Relaxed structures from a DFT study of benzene adsorbed on 4H-SiC(0001), with one OH on each top Si atom

They can include metastable forms and reference structures, such as a clean host or a free molecule. Learned potentials proposed many of the starting structures, and made any amorphous part.

A slab (C54H30O12Si48), relaxed in r2SCAN+rVV10 with the first 36 atoms held:
144
Lattice="10.6518 0 0 -5.3259 9.2248 0 0 0 32" pbc="T T F"
H 0 0 5
H 5.326 0 5
H 2.663 1.538 5
H 7.989 1.538 5
H 0 3.075 5
H 5.326 3.075 5
H -2.663 4.613 5
H 2.663 4.613 5
H 0 6.15 5
H 5.326 6.15 5
H -2.663 7.688 5
H 2.663 7.688 5
C 0 0 6.098
C 5.326 0 6.098
C 2.663 1.537 6.098
C 7.989 1.537 6.098
C 0 3.075 6.098
C 5.326 3.075 6.098
C -2.663 4.612 6.098
C 2.663 4.612 6.098
C 0 6.15 6.098
C 5.326 6.15 6.098
C -2.663 7.687 6.098
C 2.663 7.687 6.098
Si 3.551 0 6.729
Si 8.877 0 6.729
Si 0.888 1.537 6.729
Si 6.213 1.537 6.729
Si -1.775 3.075 6.729
Si 3.551 3.075 6.729
Si 0.888 4.612 6.729
Si 6.213 4.612 6.729
Si -1.775 6.15 6.729
Si 3.551 6.15 6.729
Si -4.438 7.687 6.729
Si 0.888 7.687 6.729
C 3.551 0.001 8.617
C 8.877 0.001 8.617
C 0.888 1.536 8.617
C 6.214 1.536 8.617
C -1.775 3.076 8.617
C 3.551 3.076 8.617
C 0.888 4.611 8.617
C 6.213 4.611 8.617
C -1.775 6.151 8.617
C 3.551 6.151 8.617
C -4.438 7.686 8.617
C 0.888 7.686 8.617
Si 2.663 1.539 9.246
Si 7.989 1.539 9.246
Si 0.001 3.073 9.245
Si 5.326 3.073 9.246
Si -2.663 4.614 9.246
Si 2.663 4.614 9.246
Si 0.001 6.149 9.245
Si 5.326 6.148 9.246
Si -2.663 7.689 9.246
Si 2.663 7.689 9.246
Si -5.325 9.223 9.246
Si 0 9.223 9.246
C 2.663 1.542 11.129
C 7.989 1.542 11.129
C 0.001 3.07 11.128
C 5.326 3.07 11.129
C -2.663 4.617 11.129
C 2.663 4.617 11.129
C 0.001 6.146 11.127
C 5.326 6.145 11.129
C -2.663 7.692 11.13
C 2.663 7.692 11.129
C 0 9.22 11.13
C 5.326 9.22 11.13
Si 1.776 0.006 11.765
Si 7.102 0.006 11.764
Si 4.439 1.531 11.764
Si 9.765 1.531 11.765
Si 1.776 3.081 11.763
Si 7.101 3.081 11.762
Si -0.885 4.606 11.76
Si 4.439 4.606 11.764
Si -3.551 6.156 11.764
Si 1.776 6.156 11.764
Si -0.887 7.68 11.764
Si 4.439 7.681 11.764
C -0.88 4.596 13.647
C 1.782 0.016 13.657
C 7.107 0.017 13.656
C 4.444 1.52 13.656
C 9.77 1.521 13.658
C 1.782 3.091 13.655
C 7.106 3.091 13.653
C 4.444 4.596 13.656
C -3.546 6.167 13.657
C 1.781 6.167 13.656
C -0.882 7.669 13.657
C 4.444 7.671 13.655
Si 2.676 1.557 14.264
Si 8.001 1.558 14.267
Si 0.013 3.058 14.263
Si 5.339 3.056 14.263
Si -2.648 4.631 14.255
Si 2.675 4.632 14.264
Si 0.012 6.128 14.266
Si 5.338 6.13 14.268
Si -2.65 7.705 14.266
Si 2.676 7.707 14.264
Si -5.313 9.206 14.266
Si 0.012 9.205 14.265
O 2.774 1.638 15.914
O 8.097 1.63 15.915
O 0.132 2.993 15.911
O 5.437 2.98 15.913
O -2.496 4.683 15.891
O 2.771 4.712 15.914
O 0.116 6.053 15.915
O 5.424 6.058 15.915
O -2.548 7.785 15.915
O 2.773 7.788 15.915
O -5.211 9.123 15.916
O 0.106 9.125 15.916
H 1.974 2.011 16.316
H 7.321 2.045 16.325
H 4.64 2.6 16.316
H -0.692 2.727 16.349
H 1.968 5.087 16.31
H -0.673 5.668 16.333
H 4.624 5.68 16.312
H -3.355 8.139 16.32
H 1.976 8.172 16.314
H -0.693 8.741 16.312
H 4.638 8.756 16.319
H 7.386 4.984 16.395
H -1.281 2.28 18.882
H 6.899 2.406 18.874
C -1.775 3.246 18.89
C 7.489 3.316 18.884
C -1.019 4.414 18.9
H 0.064 4.359 18.896
H 5.771 4.609 18.875
C 6.854 4.554 18.888
C -3.042 5.723 18.899
C -1.653 5.652 18.905
H -1.064 6.563 18.905
H -3.536 6.688 18.892

A slab (C54H30O12Si48), relaxed in r2SCAN+rVV10 with the first 36 atoms held:
144
Lattice="10.6518 0 0 -5.3259 9.2248 0 0 0 32" pbc="T T F"
H 0 0 5
H 5.326 0 5
H 2.663 1.538 5
H 7.989 1.538 5
H 0 3.075 5
H 5.326 3.075 5
H -2.663 4.613 5
H 2.663 4.613 5
H 0 6.15 5
H 5.326 6.15 5
H -2.663 7.688 5
H 2.663 7.688 5
C 0 0 6.098
C 5.326 0 6.098
C 2.663 1.537 6.098
C 7.989 1.537 6.098
C 0 3.075 6.098
C 5.326 3.075 6.098
C -2.663 4.612 6.098
C 2.663 4.612 6.098
C 0 6.15 6.098
C 5.326 6.15 6.098
C -2.663 7.687 6.098
C 2.663 7.687 6.098
Si 3.551 0 6.729
Si 8.877 0 6.729
Si 0.888 1.537 6.729
Si 6.213 1.537 6.729
Si -1.775 3.075 6.729
Si 3.551 3.075 6.729
Si 0.888 4.612 6.729
Si 6.213 4.612 6.729
Si -1.775 6.15 6.729
Si 3.551 6.15 6.729
Si -4.438 7.687 6.729
Si 0.888 7.687 6.729
C 3.551 0.001 8.617
C 8.877 0.001 8.617
C 0.888 1.536 8.617
C 6.214 1.536 8.617
C -1.775 3.076 8.617
C 3.551 3.075 8.617
C 0.888 4.611 8.617
C 6.214 4.611 8.617
C -1.775 6.151 8.617
C 3.551 6.151 8.617
C -4.438 7.686 8.617
C 0.888 7.686 8.617
Si 2.663 1.539 9.246
Si 7.989 1.539 9.246
Si 0 3.073 9.246
Si 5.326 3.073 9.246
Si -2.663 4.614 9.246
Si 2.663 4.613 9.245
Si 0 6.148 9.246
Si 5.326 6.148 9.246
Si -2.663 7.689 9.246
Si 2.663 7.689 9.246
Si -5.326 9.223 9.246
Si 0 9.223 9.246
C 2.663 1.542 11.13
C 7.989 1.541 11.13
C 0 3.07 11.13
C 5.326 3.07 11.13
C -2.663 4.616 11.129
C 2.664 4.616 11.128
C 0 6.145 11.129
C 5.326 6.145 11.129
C -2.663 7.691 11.129
C 2.664 7.692 11.128
C 0 9.22 11.13
C 5.326 9.22 11.13
Si 1.776 0.006 11.765
Si 7.101 0.006 11.765
Si 4.439 1.53 11.765
Si 9.764 1.531 11.765
Si 1.776 3.081 11.764
Si 7.101 3.08 11.764
Si -0.888 4.605 11.764
Si 4.439 4.605 11.764
Si -3.551 6.155 11.764
Si 1.777 6.155 11.761
Si -0.888 7.681 11.763
Si 4.439 7.681 11.764
C 1.783 6.166 13.648
C 1.781 0.017 13.657
C 7.107 0.016 13.658
C 4.444 1.519 13.657
C 9.77 1.52 13.657
C 1.782 3.092 13.657
C 7.107 3.09 13.656
C -0.883 4.595 13.657
C 4.444 4.595 13.656
C -3.545 6.166 13.656
C -0.883 7.67 13.654
C 4.445 7.67 13.655
Si 2.675 1.557 14.266
Si 8.002 1.556 14.266
Si 0.013 3.056 14.265
Si 5.339 3.054 14.264
Si -2.651 4.631 14.267
Si 2.675 4.633 14.266
Si 0.015 6.13 14.256
Si 5.338 6.13 14.264
Si -2.65 7.705 14.264
Si 2.675 7.704 14.263
Si -5.314 9.205 14.265
Si 0.012 9.203 14.267
O 2.769 1.637 15.916
O 8.104 1.639 15.916
O 0.118 2.977 15.915
O 5.435 2.974 15.915
O -2.563 4.702 15.915
O 2.782 4.709 15.915
O 5.433 6.049 15.915
O 0.164 6.076 15.893
O -2.553 7.779 15.914
O 2.793 7.769 15.912
O -5.216 9.124 15.915
O 0.106 9.13 15.916
H 1.971 2.021 16.312
H 7.302 2.008 16.318
H -0.69 2.625 16.322
H 4.638 2.591 16.314
H 1.992 5.09 16.336
H 7.29 5.082 16.313
H 4.63 5.671 16.309
H 1.968 8.036 16.348
H -3.351 8.158 16.317
H -0.672 8.718 16.324
H 4.635 8.751 16.316
H -0.607 5.767 16.391
H -0.533 3.878 18.915
H 1.898 4.341 18.904
C -0.176 4.901 18.909
C 1.19 5.162 18.902
H -2.15 5.751 18.897
C -1.085 5.954 18.898
C 1.647 6.475 18.884
H 2.712 6.679 18.87
C -0.627 7.268 18.881
C 0.738 7.528 18.875
H -1.337 8.088 18.869
H 1.093 8.553 18.857

A slab (C54H30O12Si48), relaxed in r2SCAN+rVV10 with the first 36 atoms held:
144
Lattice="10.6518 0 0 -5.3259 9.2248 0 0 0 32" pbc="T T F"
H 0 0 5
H 5.326 0 5
H 2.663 1.538 5
H 7.989 1.538 5
H 0 3.075 5
H 5.326 3.075 5
H -2.663 4.613 5
H 2.663 4.613 5
H 0 6.15 5
H 5.326 6.15 5
H -2.663 7.688 5
H 2.663 7.688 5
C 0 0 6.098
C 5.326 0 6.098
C 2.663 1.537 6.098
C 7.989 1.537 6.098
C 0 3.075 6.098
C 5.326 3.075 6.098
C -2.663 4.612 6.098
C 2.663 4.612 6.098
C 0 6.15 6.098
C 5.326 6.15 6.098
C -2.663 7.687 6.098
C 2.663 7.687 6.098
Si 3.551 0 6.729
Si 8.877 0 6.729
Si 0.888 1.537 6.729
Si 6.213 1.537 6.729
Si -1.775 3.075 6.729
Si 3.551 3.075 6.729
Si 0.888 4.612 6.729
Si 6.213 4.612 6.729
Si -1.775 6.15 6.729
Si 3.551 6.15 6.729
Si -4.438 7.687 6.729
Si 0.888 7.687 6.729
C 3.551 0.001 8.617
C 8.877 0.001 8.617
C 0.888 1.536 8.617
C 6.214 1.536 8.617
C -1.775 3.076 8.617
C 3.551 3.076 8.617
C 0.888 4.611 8.617
C 6.214 4.611 8.617
C -1.775 6.151 8.617
C 3.551 6.151 8.617
C -4.438 7.686 8.617
C 0.888 7.686 8.617
Si 2.664 1.539 9.246
Si 7.99 1.539 9.245
Si 0.001 3.073 9.246
Si 5.326 3.073 9.246
Si -2.662 4.614 9.245
Si 2.663 4.614 9.246
Si 0.001 6.149 9.246
Si 5.327 6.148 9.246
Si -2.662 7.689 9.246
Si 2.664 7.689 9.246
Si -5.325 9.223 9.246
Si 0.001 9.223 9.247
C 2.664 1.542 11.13
C 7.99 1.541 11.128
C 0.001 3.07 11.129
C 5.327 3.07 11.129
C -2.662 4.618 11.128
C 2.664 4.617 11.129
C 0.001 6.146 11.13
C 5.327 6.146 11.13
C -2.662 7.692 11.13
C 2.664 7.692 11.13
C 0.001 9.22 11.13
C 5.327 9.22 11.13
Si 1.776 0.006 11.765
Si 7.102 0.007 11.765
Si 4.439 1.531 11.765
Si 9.765 1.531 11.764
Si 1.776 3.081 11.764
Si 7.104 3.081 11.761
Si -0.886 4.606 11.763
Si 4.439 4.606 11.763
Si -3.55 6.156 11.765
Si 1.776 6.156 11.764
Si -0.887 7.681 11.765
Si 4.439 7.681 11.765
C 7.11 3.091 13.648
C 1.782 0.016 13.656
C 7.108 0.018 13.657
C 4.444 1.52 13.657
C 9.771 1.52 13.656
C 1.782 3.092 13.656
C -0.88 4.596 13.655
C 4.444 4.596 13.654
C -3.544 6.166 13.658
C 1.782 6.167 13.657
C -0.881 7.671 13.658
C 4.445 7.67 13.657
Si 2.676 1.557 14.268
Si 8.002 1.559 14.266
Si 0.013 3.055 14.264
Si 5.342 3.056 14.256
Si -2.649 4.63 14.263
Si 2.677 4.631 14.264
Si 0.014 6.13 14.265
Si 5.338 6.129 14.267
Si -2.65 7.706 14.267
Si 2.676 7.707 14.266
Si -5.312 9.205 14.264
Si 0.014 9.207 14.266
O 2.764 1.629 15.916
O 8.109 1.634 15.915
O 0.108 2.974 15.915
O 5.492 3.004 15.892
O -2.528 4.694 15.911
O 2.775 4.706 15.914
O 0.112 6.049 15.915
O 5.433 6.057 15.915
O -2.548 7.789 15.916
O 2.769 7.787 15.916
O -5.215 9.124 15.915
O 0.117 9.128 15.916
H 1.964 2.007 16.314
H 7.321 2.017 16.336
H -0.695 2.597 16.308
H 1.978 5.086 16.317
H 4.657 5.642 16.324
H -0.689 5.674 16.315
H -3.351 8.157 16.318
H 1.97 8.171 16.312
H 4.639 8.742 16.314
H -0.69 8.775 16.322
H 4.721 2.699 16.392
H 7.299 4.955 16.351
H 8.147 3.46 18.834
H 6.699 5.469 18.824
H 4.669 0.956 18.936
H 7.131 1.203 18.896
C 5.114 1.944 18.92
C 6.498 2.083 18.896
H 3.222 2.964 18.92
C 4.301 3.072 18.91
C 7.068 3.351 18.862
C 4.872 4.34 18.878
C 6.255 4.48 18.854
H 4.238 5.22 18.868

A slab (C54H30O12Si48), relaxed in r2SCAN+rVV10 with the first 36 atoms held:
144
Lattice="10.6518 0 0 -5.3259 9.2248 0 0 0 32" pbc="T T F"
H 0 0 5
H 5.326 0 5
H 2.663 1.538 5
H 7.989 1.538 5
H 0 3.075 5
H 5.326 3.075 5
H -2.663 4.613 5
H 2.663 4.613 5
H 0 6.15 5
H 5.326 6.15 5
H -2.663 7.688 5
H 2.663 7.688 5
C 0 0 6.098
C 5.326 0 6.098
C 2.663 1.537 6.098
C 7.989 1.537 6.098
C 0 3.075 6.098
C 5.326 3.075 6.098
C -2.663 4.612 6.098
C 2.663 4.612 6.098
C 0 6.15 6.098
C 5.326 6.15 6.098
C -2.663 7.687 6.098
C 2.663 7.687 6.098
Si 3.551 0 6.729
Si 8.877 0 6.729
Si 0.888 1.537 6.729
Si 6.213 1.537 6.729
Si -1.775 3.075 6.729
Si 3.551 3.075 6.729
Si 0.888 4.612 6.729
Si 6.213 4.612 6.729
Si -1.775 6.15 6.729
Si 3.551 6.15 6.729
Si -4.438 7.687 6.729
Si 0.888 7.687 6.729
C 3.551 0.001 8.617
C 8.877 0.001 8.617
C 0.888 1.536 8.617
C 6.214 1.536 8.617
C -1.775 3.076 8.617
C 3.551 3.076 8.617
C 0.888 4.611 8.617
C 6.214 4.611 8.617
C -1.775 6.151 8.617
C 3.55 6.151 8.617
C -4.438 7.686 8.617
C 0.888 7.686 8.617
Si 2.663 1.539 9.246
Si 7.989 1.539 9.246
Si 0 3.073 9.246
Si 5.326 3.073 9.246
Si -2.663 4.613 9.245
Si 2.663 4.614 9.246
Si 0 6.148 9.246
Si 5.326 6.148 9.246
Si -2.663 7.689 9.245
Si 2.663 7.689 9.246
Si -5.326 9.223 9.246
Si 0 9.223 9.246
C 2.663 1.542 11.13
C 7.989 1.542 11.13
C 0 3.07 11.129
C 5.326 3.07 11.13
C -2.662 4.616 11.127
C 2.663 4.617 11.129
C 0 6.145 11.129
C 5.326 6.145 11.129
C -2.662 7.692 11.128
C 2.663 7.692 11.129
C 0 9.22 11.13
C 5.326 9.22 11.129
Si 1.775 0.006 11.765
Si 7.101 0.006 11.764
Si 4.438 1.531 11.765
Si 9.764 1.531 11.764
Si 1.775 3.081 11.764
Si 7.101 3.082 11.764
Si -0.888 4.606 11.764
Si 4.438 4.606 11.764
Si -3.549 6.156 11.761
Si 1.775 6.156 11.764
Si -0.887 7.681 11.764
Si 4.438 7.681 11.763
C -3.543 6.166 13.648
C 1.781 0.016 13.658
C 7.107 0.017 13.657
C 4.444 1.521 13.657
C 9.769 1.52 13.657
C 1.781 3.091 13.655
C 7.107 3.092 13.657
C -0.882 4.595 13.656
C 4.442 4.595 13.657
C 1.78 6.166 13.656
C -0.882 7.671 13.655
C 4.442 7.671 13.653
Si 2.675 1.556 14.266
Si 8.001 1.557 14.265
Si 0.012 3.055 14.264
Si 5.338 3.057 14.265
Si -2.652 4.634 14.266
Si 2.674 4.631 14.267
Si 0.012 6.13 14.264
Si 5.34 6.131 14.255
Si -2.651 7.704 14.263
Si 2.675 7.706 14.263
Si -5.315 9.204 14.267
Si 0.012 9.205 14.264
O 2.777 1.639 15.916
O 8.094 1.637 15.916
O 0.109 2.974 15.915
O 5.442 2.978 15.915
O -2.547 4.71 15.916
O 2.762 4.703 15.915
O 0.107 6.049 15.915
O 5.49 6.078 15.892
O -2.534 7.77 15.912
O 2.772 7.78 15.913
O -5.22 9.131 15.915
O 0.11 9.124 15.915
H 1.975 2.009 16.317
H 7.295 2.022 16.311
H -0.688 2.591 16.314
H 4.634 2.625 16.321
H 1.962 5.083 16.312
H 7.315 5.095 16.333
H -0.696 5.673 16.309
H -3.358 8.041 16.347
H 1.975 8.16 16.316
H 4.657 8.715 16.325
H -0.691 8.751 16.316
H 4.718 5.774 16.392
H 4.03 8.225 18.838
H -4.17 8.562 18.843
H 4.61 3.979 18.901
H 7.063 4.313 18.908
C 5.02 4.982 18.896
C 6.399 5.17 18.899
H 3.094 5.935 18.864
C 4.168 6.081 18.875
C -3.727 6.457 18.881
H -2.653 6.603 18.875
C 4.695 7.369 18.858
C 6.073 7.557 18.861
